Relaxed surfaces of Mg17Al12 (I-43m)

Miller indices refer to the conventional cell with roughly a = 10.4 Å. A slab's termination, or an adsorbate's site, needn't be the most stable one. Unless it was free, the lattice is the bulk crystal's, which may come from another functional.

A (110) slab (24 Al and 34 Mg atoms), relaxed in r2SCAN:
58
Lattice="9.0574 0 0 -3.0191 8.5394 0 0 0 27.5969" pbc="T T F"
Mg 6.956 5.922 7.185
Mg 3.264 8.532 7.185
Al 4.67 4.26 7.441
Al 2.459 5.822 7.441
Mg 2.036 2.88 7.559
Mg 7.491 2.875 7.568
Mg 0.213 8.021 7.568
Mg 0.27 0.382 7.819
Al 4.698 1.889 8.675
Al 0.215 5.059 8.675
Al 4.683 6.622 8.861
Al 2.458 1.149 10.049
Al 0.264 2.7 10.049
Mg 7.121 0.875 10.058
Mg 6.212 4.247 10.058
Mg 3.042 4.303 10.121
Mg -1.548 7.005 10.058
Mg 1.933 7.273 10.058
Al 4.694 1.928 11.43
Al 0.253 5.069 11.43
Al 4.697 6.643 11.506
Mg 0.258 0.364 12.233
Mg 7.528 2.92 12.433
Mg 0.243 8.07 12.433
Mg 1.987 2.81 12.63
Al 4.695 4.241 12.791
Al 2.433 5.84 12.791
Mg 6.287 0.145 13.045
Mg -1.959 5.976 13.045
Mg 4.079 1.706 14.552
Mg 0.249 4.414 14.552
Al 8.471 1.57 14.806
Al -1.344 8.51 14.806
Mg 5.006 7.08 14.967
Mg 6.282 3.801 15.164
Mg 1.49 7.189 15.164
Mg 3.277 4.634 15.364
Al 1.678 2.374 16.09
Al 6.292 0.799 16.167
Al -1.344 6.198 16.167
Mg 0.023 0.033 17.476
Mg 4.49 2.735 17.539
Mg 7.972 3.003 17.539
Mg 1.082 5.145 17.539
Al 5.477 5.419 17.548
Al 3.283 6.97 17.548
Mg 0.174 8.517 17.539
Al 1.664 2.353 18.736
Al 6.254 0.79 18.921
Al -1.34 6.159 18.921
Mg 3.289 4.652 19.778
Mg 6.251 3.751 20.029
Mg 1.453 7.144 20.029
Mg 5.056 7.15 20.038
Al 8.498 1.553 20.156
Al -1.369 8.529 20.156
Mg 3.937 1.652 20.412
Mg 0.245 4.262 20.412

A (100) slab (24 Al and 34 Mg atoms), relaxed in r2SCAN:
58
Lattice="10.4586 0 0 0 10.4586 0 0 0 24.2284" pbc="T T F"
Al 9.505 0.954 7.234
Al 0.954 9.505 7.234
Mg 7.122 3.337 7.849
Mg 3.337 7.122 7.849
Mg 6.689 0.407 7.952
Mg 10.051 3.769 7.952
Mg 0.407 6.689 7.952
Mg 3.769 10.051 7.952
Al 4.398 2.406 8.535
Al 2.406 4.398 8.535
Al 8.053 6.061 8.535
Al 6.061 8.053 8.535
Mg 1.527 1.527 8.841
Mg 8.931 8.931 8.841
Mg 5.229 5.229 9.516
Mg 9.016 1.442 9.941
Mg 1.442 9.016 9.941
Al 6.215 2.324 10.532
Al 8.134 4.244 10.532
Al 2.324 6.215 10.532
Al 4.244 8.134 10.532
Mg 3.757 0.477 10.932
Mg 0.477 3.757 10.932
Mg 9.982 6.702 10.932
Mg 6.702 9.982 10.932
Mg 3.44 3.44 11.31
Mg 7.018 7.018 11.31
Al 0.971 0.971 11.769
Al 9.488 9.488 11.769
Al 6.2 4.259 12.459
Al 4.259 6.2 12.459
Mg 8.669 1.789 12.919
Mg 1.789 8.669 12.919
Mg 5.706 1.472 13.296
Mg 8.986 4.752 13.296
Mg 1.472 5.706 13.296
Mg 4.752 8.986 13.296
Al 2.905 0.985 13.696
Al 0.985 2.905 13.696
Al 9.473 7.553 13.696
Al 7.553 9.473 13.696
Mg 3.787 3.787 14.288
Mg 6.672 6.672 14.288
Mg 0 0 14.713
Mg 6.757 3.702 15.387
Mg 3.702 6.757 15.387
Al 7.635 0.832 15.694
Al 9.627 2.824 15.694
Al 0.832 7.635 15.694
Al 2.824 9.627 15.694
Mg 4.822 1.46 16.276
Mg 1.46 4.822 16.276
Mg 8.998 5.637 16.276
Mg 5.637 8.998 16.276
Mg 1.892 1.892 16.379
Mg 8.566 8.566 16.379
Al 4.276 4.276 16.994
Al 6.183 6.183 16.994

A (211) slab (36 Al and 51 Mg atoms), relaxed in r2SCAN with the first 29 atoms held:
87
Lattice="9.0574 0 0 0 14.7906 0 0 0 26.2802" pbc="T T F"
Mg 0.247 5.059 11.43
Mg 0.247 9.731 11.43
Mg 0.106 0 11.904
Mg 6.038 0 11.904
Al 7.707 2.714 11.886
Al 7.707 12.077 11.886
Mg 3.266 4.455 12.03
Mg 3.266 10.336 12.03
Mg 6.285 5.277 12.254
Mg 6.285 9.514 12.254
Al 3.275 1.373 12.697
Al 3.275 13.418 12.697
Mg 4.062 7.395 12.778
Al 8.484 7.395 13.041
Al 5.464 2.714 13.471
Al 5.464 12.077 13.471
Mg 1.043 2.941 13.602
Mg 1.043 11.85 13.602
Al 1.668 6.022 13.834
Al 1.668 8.768 13.834
Al 7.707 1.341 14.264
Al 7.707 13.45 14.264
Mg 1.483 0 14.602
Al 6.294 7.395 14.589
Mg 8.016 4.844 14.701
Mg 8.016 9.947 14.701
Mg 4.502 5.059 14.825
Mg 4.502 9.731 14.825
Mg 4.997 0 14.851
Mg 6.241 2.387 7.314
Mg 6.241 12.403 7.314
Al 4.672 4.741 7.667
Mg 6.125 7.395 7.705
Al 4.672 10.05 7.667
Mg 0.31 3.14 7.766
Mg 3.045 7.395 7.814
Mg 0.31 11.651 7.766
Mg 3.232 2.022 7.859
Mg 3.232 12.768 7.859
Mg 0.927 0 8.374
Al 0.295 6.06 8.504
Al 0.295 8.731 8.504
Al 5.414 0 8.698
Al 2.475 4.674 9.197
Al 2.475 10.117 9.197
Mg 7.092 4.52 9.284
Mg 7.092 10.271 9.284
Al 7.697 1.39 9.578
Al 7.697 13.4 9.578
Al 4.685 6.057 10.059
Al 4.685 8.734 10.059
Al 3.253 0 10.3
Mg 4.968 2.587 10.348
Mg 4.968 12.204 10.348
Mg 7.533 7.395 10.367
Mg 1.484 2.323 10.515
Mg 1.484 12.468 10.515
Mg 1.949 7.395 10.673
Mg 3.279 2.342 15.72
Mg 3.279 12.449 15.72
Mg 0.046 7.395 16.1
Al 1.662 4.67 16.154
Mg 3.118 7.395 16.157
Al 1.662 10.12 16.154
Mg 6.281 2.956 16.319
Mg 6.281 11.834 16.319
Mg 0.221 2.083 16.486
Mg 0.221 12.708 16.486
Mg 7.059 0 16.993
Al 6.328 6.013 16.984
Al 6.328 8.778 16.984
Al 2.503 0 17.32
Al 8.527 4.65 17.802
Al 8.527 10.14 17.802
Mg 4.098 4.442 17.974
Mg 4.098 10.349 17.974
Al 4.693 1.42 18.154
Al 4.693 13.371 18.154
Al 1.727 6.048 18.516
Al 1.727 8.743 18.516
Al 0.285 0 18.782
Mg 1.844 2.619 18.843
Mg 1.844 12.172 18.843
Mg 4.45 7.395 18.864
Mg 8.119 7.395 18.926
Mg 7.504 2.202 19.065
Mg 7.504 12.589 19.065

A (310) slab (48 Al and 68 Mg atoms), relaxed in r2SCAN with the first 45 atoms held:
116
Lattice="10.4586 0 0 -5.2293 16.5364 0 0 0 28.0573" pbc="T T F"
Al 2.89 7.214 11.4
Mg -4.802 15.589 11.614
Al 0.948 14.095 11.695
Mg 3.731 10.019 11.787
Mg 3.731 13.132 11.923
Al 0.948 9.056 12.014
Mg 5.657 7.562 12.096
Al 2.89 15.937 12.309
Mg 7.033 2.282 12.367
Mg -1.804 7.756 12.483
Mg -0.428 1.895 12.561
Al -0.948 4.802 12.643
Mg -3.731 12.861 12.734
Al 2.34 1.199 12.909
Mg -1.498 10.696 13.141
Al 0.948 6.6 13.242
Mg 1.498 11.507 13.411
Mg 5.229 0 13.508
Al 4.281 3.041 13.523
Al -0.948 13.495 13.494
Mg 6.727 5.029 13.606
Al 6.177 9.936 13.775
Mg 3.731 5.84 13.876
Al -2.89 15.337 14.108
Mg 1.498 3.675 14.283
Al 4.281 11.735 14.374
Mg 3.425 8.781 14.534
Mg 4.802 14.642 14.456
Mg 1.804 14.254 14.649
Al 8.119 0.599 14.707
Mg 0.428 8.974 14.921
Al 6.177 7.48 15.003
Mg 8.961 3.405 15.094
Mg -1.498 6.517 15.23
Al 6.177 2.442 15.322
Mg 0.428 0.947 15.403
Al -2.34 9.322 15.617
Mg -3.425 12.204 15.675
Mg 3.425 1.141 15.79
Mg -0.428 11.817 15.868
Mg 1.498 6.247 16.041
Al -0.948 14.723 15.95
Al 2.34 11.121 16.216
Mg 3.731 4.082 16.448
Al 0.948 16.522 16.55
Al 0.753 6.701 7.42
Al -1.055 8.565 7.757
Mg -0.388 11.397 7.867
Mg 8.696 5.404 8.015
Mg -3.269 10.719 8.159
Mg 5.733 5.683 8.349
Al -2.237 13.807 8.276
Mg 3.812 0.187 8.455
Al 0.927 4.281 8.489
Mg 3.624 3.329 8.567
Mg 0.5 14.272 8.811
Al -4.211 15.586 8.808
Al 2.902 6.167 8.932
Mg 1.697 8.949 9.021
Mg 3.615 14.166 9.064
Mg 6.677 2.881 9.243
Mg 4.779 8.485 9.196
Al 4.412 11.293 9.319
Al 7.544 7.779 9.544
Mg 8.95 0.67 9.728
Mg 1.465 1.615 9.954
Al 6.245 13.143 9.98
Mg 1.642 11.74 10.145
Al -0.986 3.5 10.218
Mg -0.037 6.643 10.279
Al -0.972 9.634 10.263
Al 6.192 0.06 10.435
Mg -1.389 12.424 10.655
Al 7.578 5.398 10.824
Al 4.251 1.823 11.048
Mg 6.695 10.281 11.013
Mg 4.806 4.707 11.136
Mg -1.822 15.369 11.135
Mg 1.82 4.318 11.352
Mg 6.722 4.867 16.733
Al 4.296 6.88 16.824
Mg 5.233 9.895 16.805
Al 4.278 12.919 16.823
Mg -3.718 14.961 16.887
Al 0.957 3.36 17.036
Mg 3.718 15.706 17.155
Al 2.36 8.711 17.397
Mg 8.642 2.114 17.694
Al -0.965 5.141 17.654
Mg -0.407 8.051 17.733
Mg 1.439 13.608 17.726
Mg 7.078 7.623 17.879
Al -2.383 10.525 17.974
Al 1.137 0.925 18.238
Mg 5.652 2.334 18.367
Mg -1.602 13.297 18.472
Mg -1.392 16.393 18.609
Al 6.086 12.309 18.721
Mg 0.448 10.881 18.751
Al 2.86 2.881 18.963
Mg 1.804 5.657 19.022
Mg 3.467 10.911 19.135
Mg 4.826 5.163 19.242
Al 4.197 7.963 19.348
Mg 1.604 16.202 19.408
Al 7.635 4.51 19.568
Mg 3.802 13.943 19.671
Al 6.157 9.766 19.78
Al 9.625 0.261 19.902
Mg -0.019 3.303 19.914
Mg -3.838 15.002 19.921
Al -0.862 6.358 20.097
Mg 1.439 8.446 20.241
Mg -1.569 9.146 20.39
Al 7.79 2.073 20.487
Mg 6.756 7.049 20.772
